Relaxed crystal structures

KPd3Si (Pm-3m), relaxed in PBE:
{"group": "Pm-3m", "cell": {"a": 4.69}, "sites": [["K", "1a", 0, 0, 0], ["Si", "1b", 0.5, 0.5, 0.5], ["Pd", "3c", 0, 0.5, 0.5]]}

YPd2Cd (Fm-3m), relaxed in PBE:
{"group": "Fm-3m", "cell": {"a": 6.789}, "sites": [["Y", "4a", 0, 0, 0], ["Cd", "4b", 0.5, 0.5, 0.5], ["Pd", "8c", 0.25, 0.25, 0.25]]}

LaPd3Be (Pm-3m), relaxed in PBE:
{"group": "Pm-3m", "cell": {"a": 4.47}, "sites": [["La", "1a", 0, 0, 0], ["Be", "1b", 0.5, 0.5, 0.5], ["Pd", "3c", 0, 0.5, 0.5]]}
